Relaxed surfaces of Ag2CdSnTe4 (I-4)

Miller indices refer to the conventional cell with roughly a = 6.5 Å, c = 12.8 Å. A slab's termination, or an adsorbate's site, needn't be the most stable one. Unless it was free, the lattice is the bulk crystal's, which may come from another functional.

A (101) slab (6 Ag, 3 Cd, 3 Sn and 12 Te atoms), relaxed in r2SCAN with the first 12 atoms held:
24
Lattice="6.5096 0 0 -3.2548 7.1967 0 0 0 31.1032" pbc="T T F"
Te 1.644 2.094 11.535
Ag 0 7.115 12.292
Te -1.659 4.961 13.006
Cd 0 2.781 13.743
Te 4.866 0.593 14.494
Sn 3.255 5.643 15.194
Te 1.659 3.474 15.937
Ag 3.255 1.308 16.646
Te -1.611 6.346 17.341
Ag 0 4.171 18.097
Te 4.851 2.017 18.812
Cd 3.255 7.033 19.549
Te 1.549 0.633 7.246
Te 4.848 3.384 8.47
Cd -0.403 5.86 8.646
Sn 0.015 1.368 9.353
Te 1.782 6.352 10.293
Ag 3.423 4.098 10.698
Te 1.619 4.804 20.285
Sn 3.265 2.651 21.014
Te 1.774 0.381 21.751
Ag -0.369 4.893 22.088
Ag -0.104 1.951 22.753
Te 4.344 3.434 23.467

A (101) slab (12 Ag, 6 Cd, 6 Sn and 24 Te atoms), relaxed in r2SCAN with the first 26 atoms held:
48
Lattice="7.8985 0 0 -2.5335 11.8625 0 0 0 31.8175" pbc="T T F"
Ag 5.216 1.213 11.554
Ag 0 7.144 11.554
Te 3.913 3.571 12.249
Te -1.303 9.502 12.249
Ag 1.267 2.999 13.006
Ag 3.949 8.931 13.006
Te -0.012 5.398 13.72
Te 2.67 11.33 13.72
Cd 5.216 4.785 14.457
Cd 0 10.717 14.457
Te 1.218 1.253 15.208
Te 3.9 7.184 15.208
Sn 6.483 0.64 15.909
Sn 1.267 6.572 15.909
Te 5.164 2.988 16.652
Te -0.052 8.919 16.652
Ag 2.533 2.426 17.36
Ag 5.216 8.358 17.36
Te 1.231 4.784 18.055
Te 3.913 10.715 18.055
Ag 6.483 4.213 18.812
Ag 1.267 10.144 18.812
Te 2.521 0.68 19.526
Te 5.204 6.612 19.526
Cd 7.749 0.067 20.263
Cd 2.533 5.999 20.263
Te 5.641 10.323 7.726
Te 2.742 4.56 7.853
Ag 3.593 2.146 8.403
Cd 3.472 9.518 9.096
Te -1.265 6.126 9.221
Cd 0.421 3.928 9.313
Te 1.526 11.641 9.413
Sn -1.164 11.229 10.075
Sn 4.14 5.384 10.157
Te -0.005 1.708 10.875
Te 2.66 7.646 10.895
Te 1.119 8.37 20.94
Te 6.468 2.481 20.977
Sn 3.793 1.99 21.697
Sn -1.491 7.684 21.814
Te 4.97 10.042 22.398
Te 2.587 4.332 22.529
Ag -0.129 4.278 22.615
Ag 2.067 10.177 22.696
Ag -0.723 11.154 23.355
Te 6.436 6.173 24.005
Te 4.014 0.555 24.068

A (001) slab (4 Ag, 2 Cd, 2 Sn and 8 Te atoms), relaxed in r2SCAN with the first 6 atoms held:
16
Lattice="6.5096 0 0 0 6.5096 0 0 0 27.2372" pbc="T T F"
Te 4.851 1.644 12.007
Te 1.659 4.866 12.007
Cd 0 0 13.619
Ag 3.255 3.255 13.619
Te 1.644 1.659 15.23
Te 4.866 4.851 15.23
Ag 0 0 8.713
Te 1.902 1.799 8.764
Te 4.608 4.711 8.764
Ag 0 3.255 10.239
Sn 3.255 0 10.355
Sn 0 3.255 16.768
Ag 3.255 0 16.887
Te 5.182 1.454 18.535
Cd 3.255 3.255 18.469
Te 1.328 5.056 18.535

A (121) slab (8 Ag, 4 Cd, 4 Sn and 16 Te atoms), relaxed in r2SCAN with the first 12 atoms held:
32
Lattice="7.8985 0 0 0.149 12.1291 0 0 0 25.4005" pbc="T T F"
Te 1.38 6.945 10.712
Ag 6.632 6.081 11.103
Te 7.996 11.248 11.459
Ag 5.365 10.415 11.812
Te 6.583 3.494 12.2
Sn 3.949 2.62 12.522
Te 5.353 7.845 12.878
Cd 2.683 6.954 13.232
Te 3.913 0.024 13.551
Ag 1.416 11.289 13.942
Te 2.631 4.326 14.298
Ag 7.898 3.494 14.652
Te 7.753 10.249 7.402
Te 7.015 0.853 7.687
Te 5.82 5.879 8.377
Cd 5.593 8.529 8.446
Ag 4.636 1.087 8.946
Te 3.952 10.553 9.34
Ag 3.474 5.58 9.624
Sn 1.407 9.575 9.754
Te 2.755 2.792 9.99
Cd 0.032 1.712 10.342
Te 1.201 8.646 14.894
Sn 6.508 7.642 15.427
Te 0.021 0.953 15.7
Cd 5.488 12.056 16.107
Ag 4.51 3.814 16.266
Te 6.813 5.194 16.611
Ag 2.951 9.361 16.775
Te 5.552 9.458 17.321
Sn 2.026 11.931 17.456
Te 3.928 1.643 17.87
